Relaxed structures from a DFT study of a free-standing 1.19 nm thick (10-10) film of Os (P63/mmc); 10 atomic layers, both faces Os-terminated and cut 0.79 Å above the next layer

They can include metastable forms, forms that only their symmetry keeps from distorting, and reference structures, such as a clean host or a free molecule. Many lattices were held, and may come from another functional.

A film (10 Os atoms), relaxed in PBEsol:
10
Lattice="2.7405 0 0 0 4.3192 0 0 0 25.3" pbc="T T F"
Os 1.37 3.239 7.665
Os 0 1.08 8.313
Os 0 3.239 9.897
Os 1.37 1.08 10.66
Os 1.37 3.239 12.264
Os 0 1.08 13.036
Os 0 3.239 14.64
Os 1.37 1.08 15.403
Os 1.37 3.239 16.987
Os 0 1.08 17.635

A film (10 Os atoms), relaxed in r2SCAN:
10
Lattice="2.7405 0 0 0 4.3192 0 0 0 25.3" pbc="T T F"
Os 1.37 3.239 7.633
Os 0 1.08 8.294
Os 0 3.239 9.883
Os 1.37 1.08 10.653
Os 1.37 3.239 12.259
Os 0 1.08 13.041
Os 0 3.239 14.647
Os 1.37 1.08 15.417
Os 1.37 3.239 17.006
Os 0 1.08 17.667

A film (10 Os atoms, net moment 0.9 μB), relaxed in r2SCAN:
10
Lattice="2.7405 0 0 0 4.3192 0 0 0 25.3" pbc="T T F"
Os 1.37 3.239 7.636
Os 0 1.08 8.294
Os 0 3.239 9.881
Os 1.37 1.08 10.654
Os 1.37 3.239 12.258
Os 0 1.08 13.042
Os 0 3.239 14.646
Os 1.37 1.08 15.419
Os 1.37 3.239 17.006
Os 0 1.08 17.664
